Relaxed structures: R-3 ZnPdF6(0001) on P42/mnm SnO2(100)

4 cells of ZnPdF6(0001) on 5 of SnO2(100), with [11-20] along [010]; the film is strained by −2.3% and −4.9% in the plane and +3.7% along its normal. The learned potential PET-MAD placed the film on the substrate, for up to three pairs of terminations. DFT then relaxed up to 6 Å on each side of the interface, with the rest of the substrate held and the rest of the film rigid, and the same atoms of each slab alone.

The interface (96 F, 80 O, 16 Pd, 40 Sn and 16 Zn atoms), relaxed in r2SCAN+rVV10:
248
Lattice="0 4.7519 0 -16.0241 0 0 0 0 51.2" pbc="T T F"
O -12.82 1.725 6.796
O -9.615 1.725 6.796
O -6.41 1.725 6.796
O -3.206 1.725 6.796
O -0.001 1.725 6.796
Sn -14.423 2.321 7.83
Sn -11.218 2.321 7.83
Sn -8.013 2.321 7.83
Sn -4.808 2.321 7.83
Sn -1.603 2.321 7.83
O -12.819 3.425 8.689
O -9.614 3.425 8.689
O -6.41 3.425 8.689
O -3.205 3.425 8.689
O 0 3.425 8.689
O -14.423 0.973 9.347
O -11.218 0.973 9.347
O -8.013 0.973 9.347
O -4.809 0.973 9.347
O -1.604 0.973 9.347
Sn -12.821 0.005 10.232
Sn -9.616 0.005 10.232
Sn -6.411 0.005 10.232
Sn -3.206 0.005 10.232
Sn -0.001 0.005 10.232
O -14.423 3.822 11.14
O -11.218 3.822 11.14
O -8.013 3.822 11.14
O -4.809 3.822 11.14
O -1.604 3.822 11.14
O -12.819 1.451 11.691
O -9.614 1.451 11.691
O -6.41 1.451 11.691
O -3.205 1.451 11.691
O 0 1.451 11.691
Sn -14.422 2.376 12.604
Sn -11.217 2.376 12.604
Sn -8.012 2.376 12.604
Sn -4.807 2.376 12.604
Sn -1.602 2.376 12.604
O -12.819 3.3 13.528
O -9.614 3.3 13.528
O -6.41 3.3 13.528
O -3.205 3.3 13.528
O 0 3.3 13.528
O -14.422 0.923 14.056
O -11.217 0.923 14.056
O -8.012 0.923 14.056
O -4.807 0.923 14.056
O -1.602 0.923 14.056
Sn -12.819 0 14.98
Sn -9.614 0 14.98
Sn -6.41 0 14.98
Sn -3.205 0 14.98
Sn 0 0 14.98
O -14.422 3.828 15.904
O -11.217 3.828 15.904
O -8.012 3.828 15.904
O -4.807 3.828 15.904
O -1.602 3.828 15.904
O -12.819 1.452 16.432
O -9.614 1.452 16.432
O -6.41 1.452 16.432
O -3.205 1.452 16.432
O 0 1.452 16.432
Sn -14.422 2.376 17.356
Sn -11.217 2.376 17.356
Sn -8.012 2.376 17.356
Sn -4.807 2.376 17.356
Sn -1.602 2.376 17.356
O -12.819 3.3 18.279
O -9.614 3.3 18.279
O -6.41 3.3 18.279
O -3.205 3.3 18.279
O 0 3.3 18.279
O -14.422 0.923 18.808
O -11.217 0.923 18.808
O -8.012 0.923 18.808
O -4.807 0.923 18.808
O -1.602 0.923 18.808
Sn -12.819 0 19.732
Sn -9.614 0 19.732
Sn -6.41 0 19.732
Sn -3.205 0 19.732
Sn 0 0 19.732
O -14.424 3.811 20.623
O -11.214 3.812 20.632
O -8.007 3.809 20.63
O -4.806 3.816 20.645
O -1.608 3.808 20.624
O -16.022 1.404 21.24
O -12.813 1.445 21.196
O -9.616 1.413 21.239
O -6.406 1.426 21.225
O -3.21 1.425 21.223
Sn -14.399 2.397 22.103
Sn -11.228 2.4 22.126
Sn -8.012 2.376 22.103
Sn -4.809 2.391 22.125
Sn -1.608 2.377 22.089
O -9.594 3.381 22.944
O -0.015 3.376 22.91
O -12.822 3.413 22.96
O -6.424 3.37 22.976
O -3.186 3.375 22.972
O -14.382 1.102 23.674
O -11.246 1.095 23.695
O -7.993 1.073 23.72
O -4.806 1.075 23.688
O -1.623 1.08 23.711
Sn -15.98 0.001 24.372
Sn -9.653 4.744 24.44
Sn -6.396 4.678 24.52
Sn -3.215 4.684 24.519
Sn -12.819 4.636 24.618
O -14.499 3.935 25.384
O -11.165 3.903 25.388
O -4.799 3.929 25.426
O -1.521 3.945 25.393
O -8.065 3.957 25.434
Zn -1.021 3.342 27.167
F -9.169 1.544 27.3
Zn -8.427 3.281 27.25
F -6.501 2.489 27.453
F -1.004 1.513 27.569
F -11.631 1.573 27.621
F -3.483 1.846 27.628
F -14.361 1.961 27.614
F -12.912 4.142 27.744
F -10.168 4.042 27.792
F -15.573 4.286 27.83
F -2.552 4.187 27.905
F -4.963 4.672 28.003
F -7.458 4.747 28.067
Pd -10.325 0.926 28.799
Pd -2.347 1.036 28.922
Pd -14.212 3.377 28.853
Pd -6.174 3.664 28.972
F -10.304 2.523 29.875
F -7.564 2.625 29.898
F -4.862 2.651 29.925
F -12.915 2.539 29.97
F -15.603 2.569 29.963
F -2.192 2.628 29.971
F -14.185 0.118 30.102
F -1.036 0.229 30.09
F -11.548 0.251 30.072
F -8.984 0.255 30.062
F -3.585 0.407 30.202
F -6.091 0.203 30.356
Zn -15.568 1.017 31.203
Zn -7.622 1.094 31.226
Zn -11.591 3.368 31.219
Zn -3.566 3.404 31.254
F -14.215 1.834 32.442
F -11.593 1.804 32.439
F -6.203 1.834 32.442
F -3.58 1.804 32.439
F -8.92 1.875 32.45
F -0.908 1.875 32.45
F -15.599 4.18 32.439
F -10.209 4.21 32.442
F -7.587 4.18 32.439
F -2.197 4.21 32.442
F -12.926 4.251 32.45
F -4.914 4.251 32.45
Pd -12.912 1.036 33.598
Pd -4.9 1.036 33.598
Pd -8.906 3.412 33.598
Pd -0.894 3.412 33.598
F -11.606 0.239 34.754
F -8.891 0.195 34.75
F -3.594 0.239 34.754
F -0.879 0.195 34.75
F -14.229 0.266 34.758
F -6.217 0.266 34.758
F -15.613 2.615 34.754
F -12.897 2.571 34.75
F -10.223 2.642 34.758
F -7.6 2.615 34.754
F -4.885 2.571 34.75
F -2.211 2.642 34.758
Zn -10.242 1.035 35.958
Zn -2.23 1.035 35.958
Zn -14.248 3.411 35.958
Zn -6.236 3.411 35.958
F -14.263 1.804 37.157
F -8.874 1.834 37.16
F -6.251 1.804 37.157
F -0.862 1.834 37.16
F -11.591 1.875 37.167
F -3.579 1.875 37.167
F -12.88 4.21 37.16
F -10.257 4.18 37.157
F -4.868 4.21 37.16
F -2.245 4.18 37.157
F -15.597 4.251 37.167
F -7.585 4.251 37.167
Pd -15.583 1.036 38.316
Pd -7.571 1.036 38.316
Pd -11.577 3.412 38.316
Pd -3.564 3.412 38.316
F -14.277 0.239 39.472
F -11.562 0.195 39.468
F -6.265 0.239 39.472
F -3.55 0.195 39.468
F -8.887 0.266 39.476
F -0.875 0.266 39.476
F -15.568 2.571 39.468
F -12.893 2.642 39.476
F -10.271 2.615 39.472
F -7.556 2.571 39.468
F -4.881 2.642 39.476
F -2.259 2.615 39.472
Zn -12.883 1.037 40.626
Zn -4.871 1.037 40.626
Zn -8.917 3.428 40.66
Zn -0.905 3.428 40.66
F -11.563 1.854 41.834
F -3.551 1.854 41.834
F -12.847 4.173 41.81
F -10.263 4.213 41.835
F -4.835 4.173 41.81
F -2.251 4.213 41.835
F -14.214 1.843 42.007
F -8.864 1.814 41.964
F -6.202 1.843 42.007
F -0.851 1.814 41.964
F -15.504 4.251 42.005
F -7.492 4.251 42.005
Pd -10.362 1.002 43.059
Pd -2.35 1.002 43.059
Pd -14.036 3.444 43.116
Pd -6.024 3.444 43.116
Zn -15.635 1.069 43.41
Zn -7.623 1.069 43.41
F -11.651 0.243 44.113
F -3.639 0.243 44.113
F -14.091 0.217 44.245
F -9.091 0.169 44.237
F -6.079 0.217 44.245
F -1.079 0.169 44.237
F -10.235 2.486 44.174
F -2.223 2.486 44.174
F -12.761 2.667 44.19
F -4.749 2.667 44.19
F -15.339 2.74 44.337
F -7.327 2.74 44.337

The strained slab of R-3 ZnPdF6(0001) alone (96 F, 16 Pd and 16 Zn atoms), relaxed in r2SCAN+rVV10:
128
Lattice="0 4.7519 0 -16.0241 0 0 0 0 30.24" pbc="T T F"
F -9.154 1.701 6.738
F -1.143 1.701 6.739
F -15.374 4.295 6.849
F -7.361 4.296 6.849
F -11.729 1.798 6.92
F -3.717 1.799 6.92
F -14.232 1.98 6.907
F -6.22 1.98 6.907
F -10.4 4.225 6.852
F -2.388 4.225 6.852
F -12.808 4.219 6.991
F -4.798 4.219 6.989
Zn -8.835 3.376 7.625
Zn -0.824 3.376 7.625
Pd -10.448 1.004 7.972
Pd -2.437 1.004 7.973
Pd -14.107 3.454 8.031
Pd -6.095 3.454 8.031
F -8.981 0.191 9.074
F -0.968 0.192 9.073
F -15.621 2.637 9.109
F -10.261 2.601 9.077
F -7.609 2.636 9.108
F -2.249 2.6 9.078
F -14.198 0.232 9.268
F -6.185 0.232 9.268
F -11.63 0.278 9.278
F -3.62 0.279 9.28
F -12.914 2.586 9.251
F -4.901 2.585 9.251
Zn -15.573 1.022 10.379
Zn -7.561 1.022 10.379
Zn -11.599 3.411 10.431
Zn -3.587 3.411 10.432
F -14.211 1.834 11.604
F -11.589 1.804 11.602
F -6.199 1.834 11.604
F -3.577 1.804 11.602
F -8.916 1.875 11.612
F -0.904 1.875 11.612
F -15.595 4.18 11.602
F -10.205 4.21 11.604
F -7.583 4.18 11.602
F -2.193 4.21 11.604
F -12.922 4.251 11.612
F -4.91 4.251 11.612
Pd -12.908 1.036 12.761
Pd -4.896 1.036 12.761
Pd -8.902 3.412 12.761
Pd -0.89 3.412 12.761
F -11.602 0.239 13.917
F -8.887 0.195 13.913
F -3.591 0.239 13.917
F -0.875 0.195 13.913
F -14.225 0.266 13.92
F -6.213 0.266 13.92
F -15.609 2.615 13.917
F -12.893 2.571 13.913
F -10.219 2.642 13.92
F -7.596 2.615 13.917
F -4.881 2.571 13.913
F -2.207 2.642 13.92
Zn -10.239 1.035 15.121
Zn -2.226 1.035 15.121
Zn -14.245 3.411 15.121
Zn -6.232 3.411 15.121
F -14.259 1.804 16.32
F -8.87 1.834 16.322
F -6.247 1.804 16.32
F -0.858 1.834 16.322
F -11.587 1.875 16.33
F -3.575 1.875 16.33
F -12.876 4.21 16.322
F -10.253 4.18 16.32
F -4.864 4.21 16.322
F -2.241 4.18 16.32
F -15.593 4.251 16.33
F -7.581 4.251 16.33
Pd -15.579 1.036 17.479
Pd -7.567 1.036 17.479
Pd -11.573 3.412 17.479
Pd -3.561 3.412 17.479
F -14.273 0.239 18.635
F -11.558 0.195 18.631
F -6.261 0.239 18.635
F -3.546 0.195 18.631
F -8.883 0.266 18.638
F -0.871 0.266 18.638
F -15.564 2.571 18.631
F -12.889 2.642 18.638
F -10.267 2.615 18.635
F -7.552 2.571 18.631
F -4.878 2.642 18.638
F -2.255 2.615 18.635
Zn -12.879 1.037 19.788
Zn -4.867 1.037 19.788
Zn -8.913 3.428 19.822
Zn -0.901 3.428 19.822
F -11.559 1.854 20.997
F -3.547 1.854 20.997
F -12.843 4.173 20.973
F -10.259 4.213 20.998
F -4.831 4.173 20.973
F -2.247 4.213 20.998
F -8.86 1.814 21.127
F -0.848 1.814 21.127
F -14.21 1.843 21.169
F -6.198 1.843 21.169
F -15.501 4.251 21.167
F -7.489 4.251 21.167
Pd -10.358 1.002 22.221
Pd -2.346 1.002 22.221
Pd -14.032 3.444 22.279
Pd -6.02 3.444 22.279
Zn -15.632 1.069 22.573
Zn -7.62 1.069 22.573
F -11.647 0.243 23.276
F -3.635 0.243 23.276
F -10.231 2.486 23.336
F -2.219 2.486 23.336
F -14.087 0.217 23.407
F -9.088 0.169 23.4
F -6.075 0.217 23.407
F -1.075 0.169 23.4
F -12.758 2.667 23.353
F -4.745 2.667 23.353
F -15.335 2.74 23.499
F -7.323 2.74 23.499
